Relaxed structures from a DFT study of interstitial N inside the layer in free-standing monolayer 2H-MoS2

They can include metastable forms and reference structures, such as a clean host or a free molecule. Learned potentials proposed many of the starting structures, and made any amorphous part.

A slab (Mo36NS72, charge +2, net moment 1 μB), relaxed in r2SCAN+rVV10:
109
Lattice="19.0338 0 0 -9.5169 16.4837 0 0 0 19" pbc="T T F"
S 7.95 4.572 7.738
S 3.171 7.34 7.736
S 6.356 7.325 7.717
S 9.538 7.319 7.728
S 1.57 10.071 7.747
S 4.748 10.075 7.715
S 7.941 10.07 7.717
S 11.12 10.07 7.741
S 3.16 12.827 7.746
S 6.323 12.812 7.731
S 3.18 1.835 7.816
S 6.355 1.827 7.768
S 9.533 1.828 7.761
S 12.721 1.835 7.797
S 1.587 4.613 7.808
S 4.772 4.576 7.753
S 11.129 4.57 7.759
S 14.304 4.558 7.813
S -3.163 7.299 7.795
S -0.013 7.309 7.798
S 12.709 7.313 7.76
S -4.753 10.069 7.766
S -1.596 10.065 7.772
S -6.348 12.834 7.78
S -3.187 12.83 7.777
S -0.013 12.824 7.762
S 9.532 12.824 7.754
S -7.957 15.595 7.839
S -4.792 15.588 7.813
S -1.599 15.572 7.774
S 1.586 15.575 7.77
S 4.752 15.58 7.789
S 7.904 15.563 7.826
S 15.924 1.841 7.913
S -1.566 4.512 7.903
S 0.031 1.849 8.019
Mo 6.345 0.009 9.338
Mo 9.513 0.001 9.322
Mo 11.109 2.748 9.325
Mo 4.794 2.759 9.332
Mo 7.948 2.752 9.308
Mo 3.213 5.537 9.314
Mo 6.368 5.505 9.286
Mo 9.529 5.495 9.293
Mo 12.694 5.493 9.331
Mo -4.759 8.241 9.326
Mo -1.588 8.246 9.344
Mo 7.942 8.239 9.27
Mo 11.11 8.238 9.295
Mo 1.593 8.252 9.314
Mo 4.771 8.252 9.274
Mo -3.176 10.992 9.325
Mo -0.005 10.99 9.314
Mo 3.17 10.985 9.288
Mo 6.339 10.972 9.27
Mo 9.52 10.976 9.287
Mo 12.689 10.984 9.314
Mo -4.768 13.738 9.343
Mo -1.592 13.738 9.325
Mo 1.579 13.735 9.313
Mo 4.745 13.721 9.311
Mo 7.904 13.675 9.308
Mo 11.1 13.729 9.345
Mo 3.162 16.479 9.343
Mo 3.161 0.019 9.396
Mo 14.268 2.746 9.396
Mo 1.704 2.851 9.421
Mo 0.008 5.519 9.393
Mo 15.856 5.5 9.388
Mo 6.309 16.449 9.394
Mo 9.457 16.405 9.444
Mo -1.582 2.749 9.57
S 7.946 4.594 10.85
S 6.362 7.34 10.83
S 9.516 7.33 10.84
S 4.764 10.069 10.834
S 7.927 10.059 10.828
S 6.381 1.847 10.883
S 9.518 1.836 10.873
S 12.655 1.823 10.91
S 3.264 1.857 10.944
S 4.809 4.613 10.865
S 11.093 4.586 10.871
S 14.244 4.597 10.929
S 1.684 4.731 10.939
S 12.678 7.334 10.871
S -3.184 7.358 10.908
S 0.014 7.374 10.907
S 3.213 7.372 10.857
S -4.766 10.075 10.875
S -1.586 10.088 10.881
S 1.596 10.084 10.86
S 11.094 10.061 10.852
S -6.348 12.8 10.888
S -3.173 12.819 10.884
S -0.001 12.818 10.87
S 3.163 12.801 10.858
S 6.318 12.76 10.853
S 9.505 12.774 10.867
S 7.827 15.391 10.921
S -7.934 15.531 10.942
S 4.711 15.524 10.909
S -4.746 15.566 10.909
S -1.584 15.569 10.882
S 1.569 15.556 10.88
N -0.549 1.173 10.954
S 15.776 1.804 10.998
S -1.626 4.677 11.004
S 0.286 2.464 11.285

A slab (Mo36NS72, charge +2, net moment 1 μB), relaxed in r2SCAN+rVV10:
109
Lattice="19.0338 0 0 -9.5169 16.4837 0 0 0 19" pbc="T T F"
S -1.613 4.646 7.849
S -7.885 15.509 7.849
S 0.031 1.849 7.923
S 3.157 1.839 7.93
S 6.331 1.836 7.916
S 9.507 1.828 7.921
S 1.586 4.56 7.93
S 4.737 4.565 7.931
S 7.906 4.569 7.906
S 11.079 4.571 7.896
S 14.25 4.593 7.903
S 0.015 7.34 7.896
S 3.171 7.31 7.916
S 6.324 7.308 7.906
S 9.493 7.311 7.882
S 12.674 7.331 7.865
S -3.176 7.361 7.872
S -4.743 10.081 7.859
S -1.561 10.092 7.882
S 1.608 10.087 7.913
S 4.752 10.065 7.921
S 7.913 10.055 7.896
S 11.101 10.056 7.865
S -6.316 12.798 7.872
S -3.143 12.831 7.882
S 0.036 12.84 7.917
S 9.517 12.79 7.903
S -4.738 15.573 7.896
S -1.562 15.578 7.913
S 12.681 1.822 7.953
S 15.828 1.838 8.005
S 3.207 12.848 7.959
S 6.334 12.816 7.954
S 7.921 15.534 8.005
S 1.628 15.582 7.959
S 4.826 15.606 8.035
Mo 12.664 5.52 9.439
Mo -3.195 5.551 9.445
Mo 11.092 8.234 9.425
Mo -4.77 8.261 9.42
Mo -1.584 8.262 9.438
Mo -6.333 10.968 9.42
Mo -3.161 10.994 9.431
Mo 9.528 10.953 9.439
Mo -7.892 13.687 9.445
Mo -4.739 13.726 9.438
Mo 6.355 0.001 9.464
Mo 9.525 0.007 9.487
Mo 12.71 0.01 9.543
Mo 1.574 2.739 9.485
Mo 4.746 2.735 9.49
Mo 7.916 2.747 9.473
Mo 11.079 2.758 9.477
Mo 14.218 2.801 9.507
Mo -1.62 2.969 9.499
Mo -0.024 5.508 9.458
Mo 3.156 5.488 9.49
Mo 6.331 5.486 9.473
Mo 9.498 5.492 9.451
Mo 1.593 8.249 9.464
Mo 4.751 8.227 9.473
Mo 7.92 8.225 9.451
Mo 0.013 10.999 9.46
Mo 3.183 10.991 9.487
Mo 6.343 10.961 9.477
Mo -1.57 13.741 9.46
Mo 1.603 13.745 9.503
Mo 4.779 13.748 9.543
Mo 7.949 13.658 9.507
Mo -9.341 16.342 9.499
Mo -6.344 16.454 9.458
Mo 15.874 0.006 9.672
N 17.754 1.092 9.965
S 3.151 1.803 11.035
S 6.342 1.821 11.035
S 9.498 1.842 11.037
S 1.552 4.573 11.035
S 4.751 4.573 11.042
S 7.923 4.581 11.025
S 11.084 4.605 11.013
S 14.236 4.668 11.017
S -0.005 7.35 11.007
S 3.163 7.327 11.035
S 6.343 7.317 11.025
S 9.514 7.323 11
S -3.191 7.382 10.99
S 12.676 7.351 10.986
S 4.76 10.05 11.037
S 7.945 10.042 11.013
S 11.119 10.048 10.986
S -4.753 10.075 10.983
S -1.587 10.084 10.999
S 1.585 10.075 11.027
S 9.575 12.74 11.018
S -6.305 12.774 10.99
S -3.163 12.813 10.999
S -0.001 12.819 11.031
S -4.74 15.55 11.007
S -1.584 15.565 11.027
S -0.137 1.752 11.117
S 12.637 1.871 11.066
S 15.702 2.004 11.144
S -1.623 4.722 11.063
S 3.173 12.809 11.067
S 6.354 12.754 11.066
S 8.001 15.342 11.144
S -7.824 15.463 11.063
S 1.577 15.573 11.066
S 4.749 15.562 11.151

A slab (Mo36NS72, charge +2, net moment 1 μB), relaxed in r2SCAN+rVV10:
109
Lattice="19.0338 0 0 -9.5169 16.4837 0 0 0 19" pbc="T T F"
S 3.197 1.833 7.941
S 6.354 1.835 7.942
S 9.512 1.835 7.946
S 12.668 1.832 7.949
S 0.073 1.874 7.937
S 15.79 1.873 7.942
S -1.586 4.649 7.902
S 1.597 4.601 7.942
S 4.765 4.584 7.945
S 7.933 4.582 7.945
S 11.099 4.582 7.949
S 14.265 4.598 7.947
S -3.177 7.342 7.945
S 0.006 7.344 7.945
S 3.178 7.334 7.943
S 6.347 7.326 7.944
S 9.515 7.325 7.944
S 12.685 7.331 7.943
S -4.756 10.074 7.941
S -1.584 10.078 7.944
S 1.587 10.076 7.945
S 4.756 10.068 7.944
S 7.93 10.067 7.945
S 11.105 10.066 7.941
S -6.332 12.809 7.942
S -3.166 12.82 7.942
S -0.001 12.821 7.946
S 3.162 12.81 7.949
S 6.331 12.802 7.945
S 9.529 12.802 7.941
S -7.872 15.535 7.898
S 4.7 15.535 7.907
S 7.93 15.486 7.938
S -4.74 15.566 7.942
S -1.583 15.569 7.944
S 1.571 15.566 7.949
Mo 6.354 0.004 9.498
Mo 9.509 0.004 9.502
N 17.449 0.918 9.501
Mo 4.774 2.75 9.498
Mo 11.09 2.749 9.503
Mo 1.64 2.779 9.497
Mo 7.932 2.753 9.5
Mo 14.225 2.778 9.505
Mo -1.584 2.903 9.501
Mo -3.167 5.515 9.502
Mo -0.003 5.516 9.5
Mo 3.181 5.509 9.498
Mo 6.349 5.497 9.499
Mo 9.515 5.497 9.5
Mo 12.682 5.508 9.502
Mo -4.764 8.249 9.498
Mo 1.594 8.249 9.5
Mo 4.763 8.241 9.5
Mo 7.931 8.239 9.498
Mo 11.101 8.24 9.498
Mo -1.586 8.253 9.499
Mo -3.171 10.99 9.497
Mo 0 10.991 9.5
Mo 3.171 10.982 9.502
Mo 6.339 10.976 9.5
Mo 9.525 10.977 9.497
Mo 12.692 10.981 9.496
Mo -7.911 13.731 9.496
Mo -4.749 13.733 9.496
Mo -1.586 13.737 9.499
Mo 1.579 13.733 9.503
Mo 4.74 13.732 9.504
Mo 7.932 13.676 9.499
Mo -9.383 16.408 9.498
Mo 6.214 16.407 9.504
Mo -6.329 16.471 9.496
Mo 3.159 16.471 9.505
S -6.332 12.809 11.049
S 3.197 1.831 11.053
S 6.352 1.834 11.055
S 9.509 1.835 11.058
S 12.666 1.832 11.061
S 0.075 1.874 11.061
S 15.793 1.873 11.065
S -1.584 4.65 11.1
S 1.598 4.6 11.055
S 4.765 4.583 11.052
S 7.931 4.583 11.054
S 11.098 4.584 11.055
S 14.265 4.602 11.059
S -3.177 7.345 11.054
S 0.006 7.344 11.054
S 3.178 7.332 11.055
S 6.348 7.326 11.054
S 9.516 7.326 11.053
S 12.685 7.334 11.056
S -4.758 10.076 11.053
S -1.586 10.079 11.054
S 1.585 10.075 11.056
S 4.757 10.067 11.057
S 7.933 10.067 11.052
S 11.106 10.067 11.053
S -3.169 12.82 11.053
S -0.004 12.819 11.056
S 3.161 12.808 11.057
S 6.334 12.801 11.058
S 9.532 12.801 11.053
S -7.87 15.534 11.095
S 4.701 15.535 11.102
S 7.934 15.484 11.063
S -4.741 15.565 11.051
S -1.587 15.568 11.056
S 1.569 15.565 11.058

A slab (Mo36NS72, net moment 1 μB), relaxed in r2SCAN+rVV10:
109
Lattice="19.0338 0 0 -9.5169 16.4837 0 0 0 19" pbc="T T F"
S 3.203 1.829 7.946
S 6.355 1.829 7.941
S 9.508 1.829 7.942
S 12.66 1.829 7.946
S 0.103 1.89 7.918
S 15.759 1.891 7.918
S -1.585 4.637 7.908
S 1.6 4.605 7.946
S 4.766 4.582 7.945
S 7.932 4.58 7.943
S 11.097 4.582 7.945
S 14.263 4.605 7.946
S -3.174 7.343 7.944
S 0.004 7.344 7.944
S 3.176 7.335 7.942
S 6.346 7.325 7.943
S 9.516 7.325 7.943
S 12.687 7.335 7.942
S -4.754 10.075 7.942
S -1.585 10.079 7.941
S 1.583 10.075 7.942
S 4.753 10.066 7.942
S 7.931 10.065 7.945
S 11.11 10.066 7.941
S -6.33 12.809 7.943
S -3.167 12.817 7.941
S -0.004 12.817 7.942
S 3.159 12.809 7.944
S 6.329 12.795 7.946
S 9.534 12.795 7.946
S 7.931 15.449 7.918
S -7.879 15.538 7.907
S 4.709 15.539 7.908
S -4.741 15.561 7.943
S -1.585 15.563 7.942
S 1.57 15.561 7.944
N 17.449 0.916 9.5
Mo 4.779 2.747 9.5
Mo 7.931 2.748 9.5
Mo 11.084 2.747 9.5
Mo 1.643 2.78 9.5
Mo 14.22 2.78 9.501
Mo -1.585 2.877 9.5
Mo -3.166 5.517 9.5
Mo -0.005 5.517 9.5
Mo 3.183 5.512 9.5
Mo 6.349 5.496 9.5
Mo 9.514 5.496 9.5
Mo 12.68 5.512 9.5
Mo 4.76 8.241 9.5
Mo 7.931 8.237 9.5
Mo 11.103 8.241 9.5
Mo -4.761 8.25 9.5
Mo -1.585 8.254 9.5
Mo 1.59 8.25 9.5
Mo -6.338 10.981 9.5
Mo -3.169 10.99 9.5
Mo -0.002 10.99 9.5
Mo 3.167 10.981 9.5
Mo 6.335 10.972 9.5
Mo 9.528 10.972 9.5
Mo -7.907 13.73 9.5
Mo -4.746 13.73 9.5
Mo -1.585 13.733 9.5
Mo 1.576 13.73 9.5
Mo 4.737 13.73 9.5
Mo 7.931 13.671 9.5
Mo -9.403 16.418 9.5
Mo 6.233 16.418 9.5
Mo -6.327 16.467 9.5
Mo -3.162 16.482 9.5
Mo -0.009 16.482 9.5
Mo 3.157 16.467 9.5
S 3.203 1.829 11.054
S 6.355 1.829 11.058
S 9.508 1.829 11.059
S 12.66 1.829 11.055
S 0.103 1.89 11.083
S 15.76 1.89 11.083
S -1.585 4.637 11.093
S 1.6 4.605 11.054
S 4.766 4.582 11.055
S 7.931 4.58 11.057
S 11.097 4.582 11.055
S 14.263 4.605 11.055
S -3.174 7.344 11.057
S 0.004 7.344 11.057
S 3.176 7.335 11.059
S 6.347 7.325 11.057
S 9.516 7.325 11.057
S 12.687 7.335 11.059
S -4.754 10.075 11.058
S -1.585 10.079 11.059
S 1.583 10.075 11.059
S 4.753 10.066 11.059
S 7.932 10.065 11.055
S 11.11 10.066 11.059
S -6.33 12.809 11.056
S -3.167 12.818 11.059
S -0.004 12.818 11.059
S 3.159 12.809 11.057
S 6.329 12.795 11.054
S 9.534 12.796 11.054
S 7.932 15.449 11.083
S -7.879 15.538 11.093
S 4.709 15.538 11.093
S -4.741 15.561 11.056
S -1.585 15.563 11.058
S 1.57 15.561 11.057

A slab (Mo36NS72, charge +1), relaxed in r2SCAN+rVV10:
109
Lattice="19.0338 0 0 -9.5169 16.4837 0 0 0 19" pbc="T T F"
S 3.199 1.831 7.941
S 6.355 1.833 7.942
S 9.51 1.833 7.945
S 12.664 1.831 7.948
S 0.075 1.874 7.937
S 15.787 1.875 7.942
S -1.586 4.649 7.904
S 1.599 4.602 7.943
S 4.767 4.584 7.944
S 7.932 4.581 7.944
S 11.096 4.582 7.948
S 14.263 4.6 7.947
S -3.177 7.344 7.947
S 0.006 7.345 7.947
S 3.178 7.333 7.943
S 6.347 7.325 7.943
S 9.515 7.324 7.943
S 12.684 7.332 7.944
S -4.755 10.073 7.943
S -1.585 10.078 7.945
S 1.585 10.075 7.946
S 4.755 10.065 7.944
S 7.93 10.064 7.945
S 11.106 10.064 7.941
S -6.329 12.805 7.942
S -3.165 12.817 7.943
S -0.003 12.818 7.946
S 3.159 12.807 7.949
S 6.33 12.799 7.944
S 9.531 12.799 7.941
S -7.868 15.532 7.898
S 4.698 15.534 7.907
S 7.931 15.484 7.938
S -4.737 15.562 7.943
S -1.584 15.566 7.944
S 1.568 15.563 7.949
Mo 6.355 0.002 9.501
Mo 9.508 0.002 9.505
N 17.452 0.915 9.5
Mo 4.776 2.748 9.499
Mo 11.087 2.748 9.505
Mo 1.642 2.778 9.499
Mo 7.931 2.751 9.502
Mo 14.222 2.778 9.506
Mo -1.584 2.901 9.502
Mo -3.168 5.515 9.504
Mo -0.004 5.515 9.502
Mo 3.182 5.508 9.501
Mo 6.35 5.497 9.501
Mo 9.513 5.497 9.502
Mo 12.68 5.508 9.504
Mo 1.593 8.249 9.503
Mo 4.762 8.24 9.502
Mo 7.931 8.237 9.501
Mo 11.1 8.24 9.501
Mo 14.269 8.249 9.502
Mo -1.586 8.253 9.503
Mo -3.171 10.989 9.502
Mo 0 10.99 9.504
Mo 3.17 10.98 9.504
Mo 6.338 10.974 9.502
Mo 9.525 10.974 9.499
Mo 12.693 10.979 9.499
Mo -7.909 13.729 9.497
Mo -4.747 13.73 9.499
Mo -1.585 13.735 9.503
Mo 1.576 13.731 9.506
Mo 4.739 13.73 9.504
Mo 7.932 13.674 9.499
Mo -9.38 16.406 9.498
Mo 6.214 16.407 9.502
Mo -6.327 16.469 9.498
Mo 3.157 16.47 9.506
S 3.199 1.83 11.056
S 6.353 1.833 11.059
S 9.507 1.834 11.063
S 12.664 1.831 11.063
S 0.076 1.873 11.062
S 15.79 1.874 11.064
S -1.585 4.648 11.101
S 1.6 4.6 11.058
S 4.767 4.583 11.056
S 7.931 4.582 11.06
S 11.095 4.584 11.059
S 14.263 4.602 11.062
S -3.178 7.345 11.06
S 0.006 7.344 11.059
S 3.179 7.332 11.061
S 6.348 7.325 11.059
S 9.515 7.325 11.059
S 12.683 7.334 11.061
S -4.757 10.075 11.06
S -1.586 10.078 11.062
S 1.585 10.074 11.063
S 4.757 10.065 11.061
S 7.932 10.065 11.056
S 11.106 10.066 11.058
S -6.331 12.806 11.055
S -3.168 12.818 11.06
S -0.005 12.818 11.063
S 3.16 12.807 11.061
S 6.334 12.799 11.059
S 9.532 12.799 11.055
S -7.867 15.531 11.097
S 4.701 15.534 11.102
S 7.934 15.482 11.062
S -4.739 15.563 11.055
S -1.587 15.566 11.061
S 1.568 15.563 11.062

A slab (Mo36NS72, charge +1), relaxed in r2SCAN+rVV10:
109
Lattice="19.0338 0 0 -9.5169 16.4837 0 0 0 19" pbc="T T F"
S -1.613 4.654 7.83
S 12.675 7.333 7.85
S -4.74 10.084 7.847
S 11.103 10.057 7.85
S -7.879 15.507 7.83
S 3.158 1.844 7.918
S 6.33 1.836 7.914
S 9.505 1.825 7.918
S 12.674 1.816 7.946
S 0.038 1.853 7.906
S 1.59 4.559 7.918
S 4.735 4.565 7.927
S 7.903 4.567 7.903
S 11.076 4.568 7.888
S 14.247 4.594 7.882
S 0.017 7.346 7.885
S 3.17 7.31 7.914
S 6.321 7.307 7.903
S 9.491 7.311 7.872
S -3.176 7.364 7.856
S -1.558 10.096 7.875
S 1.61 10.092 7.911
S 4.748 10.065 7.918
S 7.908 10.054 7.888
S -6.313 12.798 7.856
S -3.138 12.833 7.875
S 0.04 12.843 7.917
S 6.324 12.815 7.946
S 9.517 12.788 7.882
S -4.732 15.572 7.885
S -1.558 15.579 7.911
S 15.812 1.838 8
S 3.209 12.853 7.963
S 7.912 15.521 8
S 1.633 15.583 7.963
S 4.83 15.609 8.039
Mo -0.022 5.512 9.442
Mo 9.497 5.493 9.443
Mo 12.664 5.523 9.424
Mo -3.191 5.551 9.425
Mo 7.92 8.225 9.443
Mo 11.093 8.236 9.412
Mo -4.769 8.263 9.406
Mo -1.586 8.265 9.426
Mo -6.331 10.969 9.406
Mo -3.16 10.996 9.422
Mo 9.53 10.952 9.424
Mo -7.891 13.692 9.426
Mo -4.738 13.724 9.426
Mo -6.34 16.455 9.442
Mo 6.355 -0.001 9.459
Mo 9.526 0.007 9.488
Mo 12.713 0.011 9.547
Mo 1.568 2.736 9.465
Mo 4.743 2.735 9.485
Mo 7.915 2.746 9.471
Mo 11.077 2.756 9.472
Mo 14.204 2.812 9.491
Mo -1.62 2.969 9.475
Mo 3.154 5.486 9.485
Mo 6.328 5.484 9.47
Mo 4.75 8.228 9.471
Mo 1.591 8.251 9.459
Mo 0.013 11.001 9.457
Mo 3.183 10.993 9.488
Mo 6.339 10.961 9.472
Mo 7.952 13.642 9.491
Mo -1.569 13.741 9.457
Mo 1.604 13.746 9.506
Mo 4.78 13.751 9.547
Mo -9.341 16.343 9.475
Mo 15.869 0.004 9.684
N 17.698 1.06 9.916
S 3.138 1.799 11.022
S 6.338 1.819 11.03
S 9.499 1.844 11.036
S 1.541 4.564 11.022
S 4.747 4.572 11.037
S 7.924 4.582 11.019
S 11.087 4.608 11.001
S -1.622 4.721 11.041
S 14.235 4.668 11.001
S -0.01 7.349 10.995
S 3.159 7.325 11.03
S 6.344 7.318 11.019
S 9.517 7.325 10.989
S -3.193 7.378 10.975
S 12.679 7.352 10.971
S 7.948 10.044 11.001
S -4.753 10.076 10.97
S -1.589 10.082 10.992
S 1.583 10.075 11.025
S 4.76 10.051 11.035
S 11.121 10.05 10.971
S 9.574 12.74 11.001
S -6.309 12.776 10.975
S -3.165 12.813 10.992
S -0.003 12.819 11.031
S -7.825 15.465 11.041
S -4.743 15.547 10.995
S -1.586 15.564 11.025
S -0.208 1.711 11.087
S 12.642 1.877 11.06
S 15.699 2.024 11.132
S 3.175 12.81 11.069
S 6.361 12.756 11.06
S 8.017 15.33 11.132
S 1.579 15.575 11.069
S 4.752 15.564 11.17

A slab (Mo36NS72, charge +1, net moment 2 μB), relaxed in r2SCAN+rVV10:
109
Lattice="19.0338 0 0 -9.5169 16.4837 0 0 0 19" pbc="T T F"
S 3.188 1.829 7.949
S 6.351 1.831 7.942
S 9.513 1.831 7.943
S 0.086 1.892 7.901
S 15.778 1.892 7.901
S 1.593 4.609 7.949
S 4.761 4.58 7.945
S 7.932 4.576 7.943
S 11.102 4.58 7.945
S -1.585 4.675 7.896
S 3.176 7.335 7.941
S 6.346 7.317 7.943
S 9.517 7.317 7.943
S 12.687 7.335 7.941
S -3.177 7.362 7.943
S 0.006 7.362 7.943
S 7.932 10.05 7.941
S -4.757 10.084 7.942
S -1.585 10.092 7.941
S 1.586 10.084 7.942
S 4.754 10.059 7.942
S 11.109 10.059 7.942
S -6.335 12.812 7.942
S -3.17 12.827 7.943
S -0.001 12.827 7.943
S 3.164 12.811 7.942
S 6.329 12.777 7.943
S 9.534 12.778 7.943
S 7.932 15.43 7.913
S -7.902 15.541 7.916
S 4.731 15.54 7.917
S -4.751 15.566 7.944
S -1.585 15.57 7.943
S 1.579 15.566 7.944
S 12.676 1.828 7.95
S 14.271 4.608 7.95
Mo 6.349 0.002 9.501
Mo 9.514 0.001 9.501
N 17.447 1.021 9.499
Mo 4.769 2.745 9.501
Mo 7.932 2.748 9.501
Mo 11.094 2.744 9.501
Mo 1.607 2.77 9.5
Mo 14.259 2.768 9.5
Mo -1.585 2.939 9.5
Mo -3.165 5.537 9.5
Mo -0.006 5.537 9.5
Mo 3.178 5.511 9.501
Mo 6.348 5.491 9.501
Mo 9.516 5.49 9.501
Mo 12.686 5.511 9.501
Mo 4.76 8.234 9.501
Mo 7.932 8.228 9.501
Mo 11.103 8.234 9.501
Mo -4.765 8.259 9.501
Mo -1.585 8.269 9.501
Mo 1.594 8.259 9.501
Mo -6.343 10.986 9.501
Mo -3.171 10.999 9.501
Mo 0 10.999 9.501
Mo 3.172 10.985 9.501
Mo 6.342 10.958 9.501
Mo 9.522 10.958 9.501
Mo -7.918 13.723 9.5
Mo -4.755 13.736 9.501
Mo -1.586 13.742 9.501
Mo 1.584 13.735 9.501
Mo 4.746 13.722 9.501
Mo 7.931 13.655 9.5
Mo -9.448 16.411 9.499
Mo 6.277 16.409 9.5
Mo -6.342 16.469 9.5
Mo 3.17 16.468 9.501
S 3.187 1.829 11.051
S 6.35 1.831 11.06
S 9.513 1.831 11.06
S 12.676 1.828 11.051
S 0.086 1.892 11.098
S 15.778 1.891 11.099
S 1.592 4.609 11.051
S 4.761 4.58 11.056
S 7.932 4.576 11.06
S 11.103 4.58 11.057
S 14.271 4.608 11.051
S -1.585 4.674 11.104
S 3.176 7.335 11.061
S 6.346 7.317 11.059
S 9.517 7.317 11.059
S 12.687 7.335 11.061
S -3.177 7.362 11.058
S 0.006 7.362 11.058
S -4.757 10.084 11.06
S -1.585 10.091 11.061
S 1.586 10.083 11.06
S 4.754 10.059 11.06
S 7.932 10.05 11.061
S 11.109 10.06 11.06
S -6.336 12.812 11.059
S -3.17 12.827 11.059
S -0.001 12.827 11.059
S 3.165 12.811 11.06
S 6.329 12.778 11.058
S 9.533 12.778 11.057
S 7.932 15.431 11.087
S -7.903 15.541 11.084
S 4.731 15.54 11.084
S -4.751 15.567 11.057
S -1.586 15.57 11.059
S 1.58 15.566 11.058

A slab (Mo36NS72, charge +1), relaxed in HSE06:
109
Lattice="18.902 0 0 -9.451 16.3696 0 0 0 19" pbc="T T F"
S -1.574 4.623 7.91
S 11.031 9.995 7.95
S -7.809 15.423 7.908
S 4.66 15.423 7.91
S 3.178 1.819 7.951
S 6.312 1.82 7.95
S 9.444 1.82 7.951
S 12.577 1.818 7.953
S 0.071 1.86 7.952
S 15.684 1.859 7.954
S 7.878 4.55 7.952
S 1.589 4.571 7.952
S 4.734 4.552 7.953
S 11.021 4.551 7.955
S 14.166 4.57 7.953
S -3.155 7.296 7.953
S 0.007 7.296 7.953
S 3.157 7.283 7.95
S 6.304 7.275 7.952
S 9.45 7.274 7.952
S 12.597 7.282 7.951
S -4.722 10.005 7.951
S -1.574 10.01 7.951
S 1.574 10.005 7.951
S 4.723 9.996 7.951
S 7.877 9.995 7.954
S -6.284 12.717 7.952
S -3.143 12.729 7.951
S -0.004 12.729 7.951
S 3.136 12.718 7.954
S 6.288 12.711 7.952
S 9.466 12.71 7.951
S 7.877 15.381 7.952
S -4.703 15.455 7.952
S -1.573 15.458 7.951
S 1.556 15.455 7.954
Mo 6.312 0.002 9.501
Mo 9.442 0.002 9.502
N 17.329 0.91 9.498
Mo 4.743 2.729 9.5
Mo 7.877 2.732 9.501
Mo 11.011 2.729 9.502
Mo 1.63 2.759 9.499
Mo 14.125 2.759 9.501
Mo -1.573 2.886 9.5
Mo -3.144 5.48 9.501
Mo -0.003 5.48 9.501
Mo 3.16 5.471 9.501
Mo 6.306 5.459 9.501
Mo 9.449 5.459 9.502
Mo 12.594 5.471 9.502
Mo -4.73 8.193 9.501
Mo -1.574 8.198 9.502
Mo 1.583 8.193 9.502
Mo 4.73 8.184 9.501
Mo 7.877 8.181 9.501
Mo 11.025 8.183 9.501
Mo -6.296 10.904 9.501
Mo -3.148 10.914 9.502
Mo 0 10.914 9.502
Mo 3.148 10.904 9.502
Mo 6.294 10.899 9.501
Mo 9.46 10.899 9.5
Mo -7.852 13.634 9.499
Mo -4.713 13.635 9.501
Mo -1.574 13.64 9.502
Mo 1.565 13.635 9.502
Mo 4.704 13.634 9.501
Mo 7.877 13.58 9.499
Mo -9.313 16.292 9.499
Mo 6.166 16.291 9.5
Mo -6.281 16.354 9.499
Mo 3.133 16.354 9.502
S 3.177 1.818 11.048
S 12.578 1.818 11.05
S 0.071 1.859 11.047
S 15.686 1.858 11.047
S 1.589 4.569 11.049
S 4.734 4.551 11.048
S 11.02 4.552 11.049
S 14.166 4.569 11.05
S -3.155 7.296 11.05
S 0.007 7.295 11.049
S 7.877 9.996 11.048
S -6.285 12.718 11.048
S 3.137 12.718 11.05
S 6.289 12.711 11.049
S 9.466 12.711 11.048
S 7.878 15.381 11.046
S -4.705 15.455 11.048
S 6.31 1.82 11.052
S 9.443 1.82 11.053
S -1.574 4.622 11.092
S 7.877 4.55 11.051
S 3.157 7.282 11.052
S 6.304 7.274 11.051
S 9.45 7.275 11.051
S 12.597 7.283 11.052
S -4.722 10.005 11.052
S -1.574 10.01 11.053
S 1.574 10.005 11.052
S 4.724 9.996 11.052
S 11.031 9.996 11.051
S -3.145 12.729 11.052
S -0.004 12.729 11.053
S -7.809 15.423 11.09
S 4.662 15.423 11.092
S -1.574 15.458 11.052
S 1.556 15.455 11.05
